Relaxed point defects in ZnBeS2 (Pna21)

Each is one defect in a periodic cell, named by the atoms that it adds and removes. Nearby atoms may have rearranged, and its site needn't be the most stable one. Unless it was free, the lattice is the bulk crystal's, which may come from another functional.

P in place of one S atom (Be16PS31Zn16, charge +1), relaxed in r2SCAN+rVV10:
64
Lattice="-6.2169 -7.2276 5.9343 6.2169 -7.2276 5.9343 -6.2169 7.2276 5.9343" pbc="T T T"
S 0.629 -2.551 2.309
Be -0.479 -0.855 2.974
S -3.507 -2.825 5.052
S -0.387 -0.776 5.078
S -3.73 -6.191 5.313
S 2.488 -6.223 5.287
S -0.614 -4.624 5.325
S -3.698 0.981 5.28
Be -5.74 -6.296 5.927
Be 0.486 -6.325 5.936
Be 3.587 -4.525 5.912
Zn -5.683 -2.71 5.904
Zn -2.529 -0.925 5.943
Be -5.706 0.755 5.858
Be -2.648 2.699 5.942
Zn -5.682 4.491 5.924
Be -2.645 -4.504 5.96
Zn 0.555 -2.697 5.974
S 0.397 -6.43 8.041
S 3.479 -4.394 8.03
S -5.602 0.108 7.96
S -5.789 -6.372 8.051
S -2.72 -4.372 8.072
P -5.46 -2.122 8.125
S -2.753 2.803 8.053
S 0.613 -9.833 8.23
S -2.529 -8.243 8.262
S 3.734 -8.237 8.255
S 0.596 -2.635 8.285
S -2.341 -1 8.255
Be -0.506 -8.147 8.838
Be -3.589 -9.934 8.928
Be 2.619 -9.929 8.89
Zn 2.533 -6.355 8.898
Zn -3.64 -6.313 8.934
Be -3.497 -2.597 8.912
Be -0.394 -0.889 8.921
Zn -3.564 0.83 8.933
Zn -6.937 -4.639 8.979
Zn -0.577 -4.536 8.957
Be -6.983 -0.998 9.103
Zn -6.926 3.071 9.068
S -0.464 -8.056 10.919
S -3.535 -10.056 11.026
S -9.753 -2.841 11.021
S -3.475 -2.817 11.018
S -0.389 -0.786 11.034
S -6.697 -0.788 11.108
S -0.621 -11.849 11.215
S -3.715 -6.201 11.238
S -6.826 -4.597 11.24
S -0.571 -4.701 11.304
Zn -2.571 -8.122 11.87
Be -5.719 -6.305 11.875
Be -2.597 -4.531 11.861
Zn -5.619 -2.695 11.855
Zn -8.86 -0.902 11.905
Zn -2.54 -0.886 11.879
S -5.798 -6.394 13.982
S -2.681 -4.422 13.978
S -2.619 -8.228 14.202
Zn -6.797 -4.487 14.832
Be -3.642 -9.945 14.851
Zn -3.696 -6.295 14.882

P in place of one S atom (Be16PS31Zn16, charge +3), loosely relaxed in r2SCAN+rVV10:
64
Lattice="-6.2169 -7.2276 5.9343 6.2169 -7.2276 5.9343 -6.2169 7.2276 5.9343" pbc="T T T"
S 0.634 -2.591 2.301
Be -0.46 -0.902 2.96
S -3.505 -2.827 5.037
S -0.383 -0.793 5.068
S -3.725 -6.213 5.291
S 2.498 -6.216 5.312
S -0.636 -4.625 5.336
S -3.711 0.999 5.276
Zn -5.669 -2.67 5.849
Be -5.731 0.815 5.784
Be -5.744 -6.31 5.919
Be 3.594 -4.513 5.922
Zn -2.529 -0.911 5.863
Zn -5.692 4.49 5.928
Be 0.493 -6.307 5.952
Be -2.667 -4.515 5.95
Zn 0.55 -2.71 5.963
Be -2.657 2.7 5.953
S -5.605 0.241 7.927
S -5.766 -6.438 8.033
S 0.383 -6.425 8.04
S 3.49 -4.397 8.037
P -5.315 -1.891 8.022
S -2.769 -4.367 8.068
S -2.705 2.817 8.057
S 0.604 -9.84 8.226
S -2.432 -1.007 8.211
S -2.534 -8.245 8.262
S 3.731 -8.234 8.267
S 0.594 -2.653 8.275
Be -0.514 -8.149 8.822
Be -3.582 -9.94 8.933
Be 2.606 -9.927 8.867
Zn 2.519 -6.352 8.892
Zn -3.639 -6.332 8.951
Zn -7.007 -4.877 9.036
Zn -0.582 -4.54 8.95
Be -3.38 -2.658 9.04
Be -0.371 -0.94 8.951
Zn -3.533 0.909 8.982
Zn -6.964 3.098 9.087
Be -6.988 -0.737 9.154
S -0.466 -8.031 10.901
S -3.538 -10.062 11.029
S -9.758 -2.837 11.031
S -0.409 -0.791 11.025
S -3.491 -2.812 11.063
S -6.68 -0.779 11.114
S -0.595 -11.828 11.249
S -3.726 -6.215 11.25
S -0.605 -4.671 11.279
S -6.833 -4.624 11.251
Zn -2.57 -8.133 11.826
Be -5.732 -6.338 11.879
Be -2.62 -4.55 11.879
Zn -5.657 -2.729 11.862
Zn -8.863 -0.914 11.913
Zn -2.547 -0.88 11.908
S -5.817 -6.466 13.989
S -2.71 -4.437 13.981
S -2.542 -8.288 14.174
Be -3.625 -9.961 14.884
Zn -3.675 -6.328 14.874
Zn -6.764 -4.504 14.858

P in place of one S atom (Be16PS31Zn16, atomic moments summing to 0.6 μB), relaxed in r2SCAN+rVV10:
64
Lattice="-6.2169 -7.2276 5.9343 6.2169 -7.2276 5.9343 -6.2169 7.2276 5.9343" pbc="T T T"
S 0.606 -2.596 2.325
Be -0.494 -0.887 2.977
S -3.513 -2.83 5.059
S -0.415 -0.789 5.084
S -3.724 -6.213 5.306
S 2.486 -6.219 5.291
S -0.61 -4.634 5.292
S -3.726 1.002 5.305
Be -5.743 -6.307 5.938
Be 0.481 -6.319 5.949
Be -2.627 -4.515 5.934
Be 3.584 -4.525 5.923
Zn -2.567 -0.915 5.949
Be -5.739 0.874 5.934
Be -2.637 2.703 5.938
Zn -5.68 4.505 5.941
Zn -5.669 -2.733 5.959
Zn 0.539 -2.717 5.95
S 3.477 -4.409 8.038
S -2.711 2.827 8.049
S -5.811 -6.394 8.06
S 0.414 -6.441 8.058
S -2.679 -4.398 8.052
S -5.805 0.713 8.06
S 0.617 -9.828 8.248
P -5.541 -2.57 8.227
S -2.508 -8.239 8.271
S 3.724 -8.239 8.262
S 0.599 -2.6 8.266
S -2.452 -0.99 8.263
Be -3.6 -9.93 8.908
Be 2.634 -9.938 8.9
Be -0.487 -8.141 8.896
Zn -3.654 -6.311 8.916
Zn 2.556 -6.341 8.925
Zn -0.542 -4.518 8.927
Zn -6.832 -4.447 8.906
Be -3.541 -2.667 8.918
Be -0.462 -0.889 8.908
Zn -3.648 0.89 8.911
Zn -6.753 2.7 8.917
Be -6.804 -0.914 8.99
S -3.534 -10.05 11.019
S -0.425 -8.031 11.001
S -9.75 -2.828 11.019
S -3.497 -2.823 11.036
S -0.409 -0.787 11.026
S -6.65 -0.792 11.062
S -0.628 -11.866 11.204
S -3.723 -6.209 11.23
S -6.843 -4.63 11.227
S -0.606 -4.645 11.243
Zn -2.564 -8.122 11.877
Be -5.734 -6.318 11.866
Be -2.619 -4.526 11.877
Zn -5.655 -2.733 11.866
Zn -8.798 -0.904 11.897
Zn -2.559 -0.891 11.885
S -5.799 -6.419 13.98
S -2.677 -4.413 13.987
S -2.538 -8.24 14.201
Be -3.619 -9.938 14.84
Zn -6.774 -4.497 14.834
Zn -3.668 -6.313 14.862

P in place of one S atom (Be16PS31Zn16, charge +2, atomic moments summing to 0.6 μB), loosely relaxed in r2SCAN+rVV10:
64
Lattice="-6.2169 -7.2276 5.9343 6.2169 -7.2276 5.9343 -6.2169 7.2276 5.9343" pbc="T T T"
S 0.635 -2.573 2.303
Be -0.469 -0.886 2.966
S -3.514 -2.816 5.053
S -0.382 -0.782 5.071
S -3.723 -6.196 5.301
S 2.494 -6.216 5.305
S -0.626 -4.616 5.335
S -3.704 0.998 5.275
Zn -5.699 -2.693 5.846
Be -5.719 0.795 5.807
Be -5.736 -6.305 5.916
Be 0.492 -6.305 5.944
Be 3.592 -4.516 5.914
Zn -2.524 -0.906 5.902
Be -2.652 2.706 5.948
Zn -5.681 4.498 5.922
Be -2.657 -4.501 5.957
Zn 0.557 -2.697 5.972
S -5.585 0.184 7.934
S -5.772 -6.421 8.036
S 0.386 -6.419 8.038
S 3.491 -4.392 8.032
P -5.38 -1.979 8.035
S -2.753 -4.354 8.071
S -2.725 2.814 8.055
S 0.608 -9.831 8.224
S -2.375 -0.994 8.235
S -2.532 -8.237 8.258
S 3.732 -8.234 8.264
S 0.603 -2.635 8.283
Be -0.512 -8.143 8.822
Be -3.583 -9.933 8.927
Be 2.61 -9.922 8.881
Zn 2.521 -6.352 8.892
Zn -3.638 -6.313 8.942
Be -0.39 -0.91 8.931
Zn -6.995 -4.827 9.026
Zn -0.581 -4.524 8.95
Be -3.432 -2.611 8.993
Zn -3.526 0.875 8.971
Be -6.985 -0.808 9.13
Zn -6.947 3.095 9.085
S -0.466 -8.034 10.9
S -3.536 -10.058 11.023
S -9.751 -2.835 11.023
S -3.478 -2.81 11.047
S -0.398 -0.786 11.027
S -6.683 -0.779 11.108
S -0.613 -11.848 11.225
S -3.718 -6.202 11.243
S -0.585 -4.679 11.287
S -6.827 -4.614 11.252
Zn -2.572 -8.127 11.836
Be -5.718 -6.321 11.88
Be -2.602 -4.539 11.871
Zn -5.632 -2.714 11.855
Zn -8.863 -0.903 11.906
Zn -2.537 -0.878 11.896
S -5.799 -6.428 13.987
S -2.691 -4.422 13.982
S -2.572 -8.252 14.183
Zn -6.775 -4.496 14.839
Be -3.629 -9.949 14.867
Zn -3.684 -6.304 14.876
